Relaxed point defects in RhZr2Te6 (P-3m1)

Each is one defect in a periodic cell, named by the atoms that it adds and removes. Nearby atoms may have rearranged, and its site needn't be the most stable one. Unless it was free, the lattice is the bulk crystal's, which may come from another functional.

One Zr vacancy (Rh14Te84Zr27), relaxed in r2SCAN:
125
Lattice="-9.9928 -3.4616 0 7.9943 -6.9232 0 0 0 38.5851" pbc="T T T"
Te -0.011 -9.209 1.463
Te -6.003 -5.767 1.466
Te -1.997 -5.777 1.466
Te 1.999 -5.769 1.51
Te 5.982 -5.789 1.463
Te -3.991 -2.303 1.466
Te 0.024 -2.309 1.463
Rh -4 -6.943 2.798
Rh -0.018 -6.922 2.845
Rh 4.005 -6.939 2.845
Rh -1.98 -3.454 2.798
Rh -6.012 -3.449 2.798
Rh 2.008 -3.446 2.845
Rh 0 0 2.79
Te -2.01 -8.081 4.112
Te -7.992 -4.604 4.112
Te -3.997 -4.615 4.068
Te -1.989 -1.161 4.112
Te 1.944 -8.1 4.151
Te 4.044 -4.651 4.151
Te 0.007 -4.557 4.151
Te 0.091 -9.179 6.969
Te -5.997 -5.76 7.019
Te -2.006 -5.775 7.019
Te 1.999 -5.769 7.033
Te 5.906 -5.716 6.969
Te -0.001 -2.412 6.969
Te -3.988 -2.311 7.019
Zr -3.945 -6.956 8.816
Zr -0.02 -6.972 8.807
Zr 4.049 -6.916 8.807
Zr -6.05 -3.49 8.816
Zr -1.996 -3.4 8.816
Zr 1.966 -3.42 8.807
Te -2 -8.117 10.462
Te 2.002 -8.075 10.548
Te -8.028 -4.594 10.462
Te -3.997 -4.615 10.54
Te 0 -4.62 10.548
Te 3.994 -4.613 10.548
Te -1.963 -1.135 10.462
Te -0.001 -9.23 13.917
Te -6.001 -5.766 13.915
Te -1.999 -5.776 13.915
Te 1.999 -5.769 13.923
Te 5.996 -5.77 13.917
Te -3.992 -2.305 13.915
Te 0.001 -2.307 13.917
Zr -4 -6.923 15.686
Zr -0.002 -6.925 15.692
Zr 4 -6.924 15.692
Zr -5.994 -3.459 15.686
Zr -1.998 -3.464 15.686
Zr 1.997 -3.459 15.692
Zr 0 0 15.689
Te -2.001 -8.077 17.467
Te 1.999 -8.077 17.467
Te -7.993 -4.613 17.467
Te -3.997 -4.615 17.465
Te 0 -4.616 17.467
Te 3.997 -4.615 17.467
Te -1.997 -1.156 17.467
Te 0 -9.231 20.962
Te -5.996 -5.769 20.962
Te -1.999 -5.769 20.962
Te 1.999 -5.769 20.962
Te 5.996 -5.769 20.962
Te -3.997 -2.308 20.962
Te 0 -2.308 20.962
Zr -3.997 -6.923 22.736
Zr 0 -6.923 22.736
Zr 3.997 -6.923 22.736
Zr -5.996 -3.462 22.736
Zr -1.999 -3.462 22.736
Zr 1.999 -3.462 22.736
Zr 0 0 22.735
Te -1.999 -8.077 24.512
Te 1.998 -8.077 24.512
Te -7.994 -4.615 24.512
Te -3.997 -4.615 24.512
Te 0 -4.615 24.512
Te 3.997 -4.616 24.512
Te -1.999 -1.154 24.512
Te 0 -9.231 27.971
Te -5.996 -5.769 27.971
Te -1.998 -5.769 27.971
Te 1.999 -5.769 27.972
Te 5.995 -5.769 27.971
Te -3.997 -2.308 27.971
Te 0 -2.308 27.971
Zr -3.997 -6.923 29.735
Zr 0 -6.923 29.735
Zr 3.997 -6.923 29.735
Zr -5.996 -3.462 29.735
Zr -1.999 -3.462 29.735
Zr 1.999 -3.461 29.735
Zr 0 0 29.735
Te -1.999 -8.077 31.52
Te 1.999 -8.077 31.52
Te -7.994 -4.615 31.52
Te -3.997 -4.615 31.519
Te 0 -4.615 31.52
Te 3.997 -4.615 31.52
Te -1.998 -1.154 31.52
Te 0.001 -9.234 34.634
Te -5.995 -5.769 34.631
Te -2 -5.769 34.631
Te 1.999 -5.769 34.632
Te 5.998 -5.767 34.634
Te -3.997 -2.309 34.631
Te -0.003 -2.307 34.634
Rh -3.999 -6.921 35.936
Rh -0.001 -6.923 35.932
Rh 3.998 -6.924 35.932
Rh -5.993 -3.462 35.936
Rh -2 -3.464 35.936
Rh 1.999 -3.461 35.932
Rh 0 0 35.934
Te -1.998 -8.074 37.284
Te 1.999 -8.075 37.279
Te -7.992 -4.617 37.284
Te -3.997 -4.615 37.287
Te 0.002 -4.617 37.279
Te 3.995 -4.616 37.279
Te -2.001 -1.155 37.284
